Relaxed structures: P63/mmc Mg(0001) on Fm-3m LaP(100)

15 cells of Mg(0001) on 7 of LaP(100), with [1-210] along [01-3]; the film is strained by +1.9% and −1.9% in the plane and +0.1% along its normal. The learned potential PET-MAD placed the film on the substrate, for up to three pairs of terminations. DFT then relaxed up to 6 Å on each side of the interface, with the rest of the substrate held and the rest of the film rigid, and the same atoms of each slab alone.

The interface (La56Mg75P56), relaxed in r2SCAN+rVV10:
187
Lattice="4.2778 8.5556 0 -12.8334 4.2778 0 0 0 48" pbc="T T F"
P -0.001 0.009 6.858
La -6.414 2.151 6.909
La -2.137 2.151 6.909
P -8.557 4.287 6.858
P -4.279 4.287 6.858
P -0.001 4.287 6.858
La -10.692 6.429 6.909
La -6.414 6.429 6.909
La -2.137 6.429 6.909
La 2.141 6.429 6.909
P -8.557 8.565 6.858
P -4.279 8.565 6.858
P -0.001 8.565 6.858
La -6.414 10.707 6.909
P -6.423 2.144 9.82
P -2.145 2.144 9.82
P -10.701 6.421 9.82
P -6.423 6.421 9.82
P -2.145 6.421 9.82
P 2.133 6.421 9.82
P -6.423 10.699 9.82
La 0.003 0.008 9.852
La -8.553 4.286 9.852
La -4.275 4.286 9.852
La 0.003 4.286 9.852
La -8.553 8.564 9.852
La -4.275 8.564 9.852
La 0.003 8.564 9.852
P 0 0 12.832
La -6.417 2.139 12.832
La -2.139 2.139 12.832
P -8.556 4.278 12.832
P -4.278 4.278 12.832
P 0 4.278 12.832
La -10.694 6.417 12.832
La -6.417 6.417 12.832
La -2.139 6.417 12.832
La 2.139 6.417 12.832
P -8.556 8.556 12.832
P -4.278 8.556 12.832
P 0 8.556 12.832
La -6.417 10.694 12.832
La 0 0 15.857
P -6.417 2.139 15.857
P -2.139 2.139 15.857
La -8.556 4.278 15.857
La -4.278 4.278 15.857
La 0 4.278 15.857
P -10.694 6.417 15.857
P -6.417 6.417 15.857
P -2.139 6.417 15.857
P 2.139 6.417 15.857
La -8.556 8.556 15.857
La -4.278 8.556 15.857
La 0 8.556 15.857
P -6.417 10.694 15.857
P 0 0 18.882
La -6.417 2.139 18.882
La -2.139 2.139 18.882
P -8.556 4.278 18.882
P -4.278 4.278 18.882
P 0 4.278 18.882
La -10.694 6.417 18.882
La -6.417 6.417 18.882
La -2.139 6.417 18.882
La 2.139 6.417 18.882
P -8.556 8.556 18.882
P -4.278 8.556 18.882
P 0 8.556 18.882
La -6.417 10.694 18.882
La 0 0 21.907
P -6.417 2.139 21.907
P -2.139 2.139 21.907
La -8.556 4.278 21.907
La -4.278 4.278 21.907
La 0 4.278 21.907
P -10.694 6.417 21.907
P -6.417 6.417 21.907
P -2.139 6.417 21.907
P 2.139 6.417 21.907
La -8.556 8.556 21.907
La -4.278 8.556 21.907
La 0 8.556 21.907
P -6.417 10.694 21.907
P -0.003 0.011 24.906
La -6.417 2.138 24.89
La -2.137 2.147 24.871
P -8.564 4.26 24.945
La -10.684 6.417 24.889
La -6.433 6.41 24.884
La -2.139 6.405 24.888
La 2.137 6.415 24.889
P -4.279 8.543 24.902
P -8.548 8.57 24.946
P 0 8.556 24.926
La -6.419 10.692 24.89
P -4.254 4.27 24.977
P -0.023 4.279 24.979
La -12.814 4.282 27.759
La -4.298 8.54 27.751
La 0.002 8.556 27.797
La -8.552 4.25 27.866
La -4.339 4.267 27.882
La 0.058 4.291 27.889
P -10.678 6.413 27.877
P -6.439 6.409 27.867
P 2.142 6.494 27.9
La -8.574 8.569 27.86
P -2.147 10.617 27.913
P -6.42 10.69 28.207
P -2.17 6.39 28.373
P -2.108 2.168 28.493
Mg -10.178 6.276 30.441
Mg -6.935 6.524 30.42
Mg 2.387 7.188 30.447
Mg -2.378 9.87 30.463
Mg -2.138 4.237 30.68
Mg -3.804 6.823 30.713
Mg -0.734 7.027 30.746
Mg -5.548 9.457 30.731
Mg -7.22 11.896 30.721
Mg -3.547 1.432 30.803
Mg -0.447 1.676 30.75
Mg -5.289 4.032 31.138
Mg 1.046 4.502 31.123
Mg -8.382 3.829 31.207
Mg -8.664 9.041 31.192
Mg -5.543 7.516 33.31
Mg -2.361 7.846 33.34
Mg 3.873 8.349 33.327
Mg -5.224 2.094 33.423
Mg -2.079 2.416 33.381
Mg 1.055 2.64 33.432
Mg -8.666 7.139 33.423
Mg 0.795 8.081 33.353
Mg -4.057 10.365 33.416
Mg -10.126 4.393 33.49
Mg -3.735 5.014 33.466
Mg -0.676 5.26 33.455
Mg 2.486 5.541 33.529
Mg -7.151 10.124 33.465
Mg -6.887 4.713 33.583
Mg -3.545 1.363 36.041
Mg -0.408 1.648 36.041
Mg -8.393 3.644 36.041
Mg -5.256 3.929 36.041
Mg -2.119 4.215 36.041
Mg 1.018 4.5 36.041
Mg -10.104 6.211 36.041
Mg -6.967 6.496 36.041
Mg -3.83 6.781 36.041
Mg -0.693 7.066 36.041
Mg 2.444 7.352 36.041
Mg -8.678 9.063 36.041
Mg -5.541 9.348 36.041
Mg -2.404 9.633 36.041
Mg -7.252 11.915 36.041
Mg -5.208 2.115 38.637
Mg -2.071 2.4 38.637
Mg 1.066 2.685 38.637
Mg -10.057 4.396 38.637
Mg -6.919 4.681 38.637
Mg -3.782 4.967 38.637
Mg -0.645 5.252 38.637
Mg 2.492 5.537 38.637
Mg -8.631 7.248 38.637
Mg -5.494 7.533 38.637
Mg -2.357 7.819 38.637
Mg 0.781 8.104 38.637
Mg 3.918 8.389 38.637
Mg -7.205 10.1 38.637
Mg -4.068 10.385 38.637
Mg -3.545 1.362 41.253
Mg -0.408 1.647 41.253
Mg -8.393 3.643 41.253
Mg -5.256 3.929 41.253
Mg -2.119 4.214 41.253
Mg 1.018 4.499 41.253
Mg -10.104 6.21 41.253
Mg -6.967 6.495 41.253
Mg -3.83 6.78 41.253
Mg -0.693 7.066 41.253
Mg 2.444 7.351 41.253
Mg -8.678 9.062 41.253
Mg -5.541 9.347 41.253
Mg -2.404 9.632 41.253
Mg -7.252 11.914 41.253

The strained slab of P63/mmc Mg(0001) alone (Mg75), relaxed in r2SCAN+rVV10:
75
Lattice="4.2778 8.5556 0 -12.8334 4.2778 0 0 0 24" pbc="T T F"
Mg -3.555 1.361 6.796
Mg -0.416 1.647 6.793
Mg -8.399 3.64 6.793
Mg -5.265 3.929 6.796
Mg -2.131 4.21 6.794
Mg 1.005 4.5 6.786
Mg -10.112 6.209 6.794
Mg -6.978 6.494 6.797
Mg -3.838 6.779 6.793
Mg -0.703 7.065 6.796
Mg 2.435 7.349 6.796
Mg -8.688 9.062 6.787
Mg -5.55 9.346 6.794
Mg -2.417 9.633 6.797
Mg -7.261 11.913 6.793
Mg -5.23 2.118 9.41
Mg -2.092 2.402 9.41
Mg 1.045 2.689 9.407
Mg -10.078 4.399 9.408
Mg -6.942 4.685 9.411
Mg -3.804 4.97 9.41
Mg -0.666 5.255 9.409
Mg 2.47 5.54 9.412
Mg -8.653 7.25 9.412
Mg -5.515 7.536 9.409
Mg -2.378 7.821 9.411
Mg 0.76 8.107 9.41
Mg 3.897 8.392 9.409
Mg -7.228 10.102 9.408
Mg -4.089 10.388 9.409
Mg -3.551 1.361 12.002
Mg -0.414 1.646 12.002
Mg -8.4 3.642 12.002
Mg -5.263 3.927 12.002
Mg -2.125 4.213 12.002
Mg 1.012 4.498 12.002
Mg -10.111 6.209 12.002
Mg -6.974 6.494 12.002
Mg -3.837 6.779 12.002
Mg -0.7 7.065 12.002
Mg 2.438 7.35 12.002
Mg -8.685 9.061 12.002
Mg -5.548 9.346 12.002
Mg -2.411 9.631 12.002
Mg -7.259 11.913 12.002
Mg -5.215 2.113 14.598
Mg -2.078 2.398 14.598
Mg 1.059 2.683 14.598
Mg -10.063 4.394 14.598
Mg -6.926 4.68 14.598
Mg -3.789 4.965 14.598
Mg -0.652 5.25 14.598
Mg 2.485 5.535 14.598
Mg -8.637 7.246 14.598
Mg -5.5 7.531 14.598
Mg -2.363 7.817 14.598
Mg 0.774 8.102 14.598
Mg 3.911 8.387 14.598
Mg -7.211 10.098 14.598
Mg -4.074 10.383 14.598
Mg -3.551 1.36 17.214
Mg -0.414 1.645 17.214
Mg -8.399 3.642 17.214
Mg -5.262 3.927 17.214
Mg -2.125 4.212 17.214
Mg 1.012 4.497 17.214
Mg -10.111 6.208 17.214
Mg -6.973 6.493 17.214
Mg -3.837 6.779 17.214
Mg -0.699 7.064 17.214
Mg 2.438 7.349 17.214
Mg -8.685 9.06 17.214
Mg -5.548 9.345 17.214
Mg -2.41 9.63 17.214
Mg -7.259 11.912 17.214
